Relaxed surfaces of GeSi2O6 (Pnma)

Miller indices refer to the conventional cell with roughly a = 26.0 Å, b = 2.7 Å, c = 4.3 Å. A slab's termination, or an adsorbate's site, needn't be the most stable one. Unless it was free, the lattice is the bulk crystal's, which may come from another functional.

A (100) slab (4 Ge, 24 O and 8 Si atoms), relaxed in r2SCAN+rVV10:
36
Lattice="2.7341 0 0 0 4.24 0 0 0 39.2541" pbc="T T F"
O 2.051 2.849 6.871
Ge 0.684 2.329 7.877
O 2.051 1.276 8.684
O 0.684 3.542 9.263
Si 2.051 0.141 10.034
O 0.684 0.972 10.832
O 2.051 3.084 11.291
Si 0.684 2.269 12.094
O 2.051 1.455 12.903
O 0.684 3.577 13.341
Si 2.051 0.148 14.151
O 0.684 0.962 14.957
O 2.051 3.09 15.406
Si 0.684 2.258 16.207
O 2.051 1.45 16.997
O 0.684 3.461 17.523
Ge 2.051 0.153 18.357
O 0.684 0.98 19.282
O 2.051 3.26 19.972
Ge 0.684 4.087 20.897
O 2.051 0.779 21.731
O 0.684 2.79 22.257
Si 2.051 1.982 23.047
O 0.684 1.15 23.848
O 2.051 3.278 24.297
Si 0.684 4.092 25.103
O 2.051 0.663 25.913
O 0.684 2.785 26.351
Si 2.051 1.971 27.16
O 0.684 1.156 27.963
O 2.051 3.268 28.423
Si 0.684 4.099 29.221
O 2.051 0.698 29.992
O 0.684 2.964 30.57
Ge 2.051 1.911 31.377
O 0.684 1.391 32.383

A (100) slab (8 Ge, 48 O and 16 Si atoms), relaxed in r2SCAN+rVV10 with the first 38 atoms held:
72
Lattice="2.7341 0 0 0 4.24 0 0 0 65.3113" pbc="T T F"
O 0.684 0.98 19.275
O 2.051 3.26 19.979
Ge 0.684 4.097 20.9
O 2.051 0.792 21.733
O 0.684 2.802 22.267
Si 2.051 1.993 23.055
O 0.684 1.159 23.855
O 2.051 3.288 24.306
Si 0.684 4.102 25.113
O 2.051 0.673 25.923
O 0.684 2.793 26.359
Si 2.051 1.982 27.17
O 0.684 1.168 27.976
O 2.051 3.279 28.428
Si 0.684 4.113 29.228
O 2.051 0.682 30.015
O 0.684 2.912 30.549
Ge 2.051 1.977 31.382
O 0.684 1.14 32.304
O 2.051 3.1 33.007
Ge 0.684 2.263 33.929
O 2.051 1.328 34.762
O 0.684 3.558 35.296
Si 2.051 0.127 36.083
O 0.684 0.961 36.884
O 2.051 3.072 37.335
Si 0.684 2.258 38.141
O 2.051 1.447 38.952
O 0.684 3.567 39.388
Si 2.051 0.138 40.199
O 0.684 0.952 41.005
O 2.051 3.081 41.456
Si 0.684 2.247 42.256
O 2.051 1.438 43.044
O 0.684 3.448 43.578
Ge 2.051 0.143 44.411
O 0.684 0.98 45.333
O 2.051 3.26 46.036
O 2.051 2.844 6.868
Ge 0.684 2.323 7.873
O 2.051 1.269 8.68
O 0.684 3.536 9.259
Si 2.051 0.134 10.03
O 0.684 0.966 10.827
O 2.051 3.079 11.287
Si 0.684 2.263 12.09
O 2.051 1.449 12.899
O 0.684 3.57 13.338
Si 2.051 0.142 14.148
O 0.684 0.956 14.954
O 2.051 3.085 15.405
Si 0.684 2.251 16.205
O 2.051 1.442 16.993
O 0.684 3.453 17.524
Ge 2.051 0.147 18.356
Ge 0.684 4.093 46.955
O 2.051 0.787 47.788
O 0.684 2.798 48.318
Si 2.051 1.989 49.106
O 0.684 1.155 49.907
O 2.051 3.284 50.358
Si 0.684 4.098 51.163
O 2.051 0.67 51.973
O 0.684 2.791 52.412
Si 2.051 1.977 53.221
O 0.684 1.161 54.024
O 2.051 3.274 54.484
Si 0.684 4.106 55.281
O 2.051 0.704 56.052
O 0.684 2.971 56.631
Ge 2.051 1.917 57.438
O 0.684 1.396 58.444
